Relaxed structures: Mg3PAs

In Mg3PAs, a fraction x of the P atoms was replaced by Sb. Every composition used one cell of 10 atoms with 2 of these sites, and the atoms and the lattice relaxed.

Mg3SbAs (Pmm2), relaxed in PBEsol (VASP):
{"group": "Pmm2", "cell": {"a": 4.368, "b": 4.609, "c": 6.513}, "sites": [["As", "1b", 0, 0.5, 0.8878], ["Mg", "1a", 0, 0, 0.1004], ["Mg", "1d", 0.5, 0.5, 0.1313], ["Mg", "1d", 0.5, 0.5, 0.6421], ["Sb", "1c", 0.5, 0, 0.3823]]}
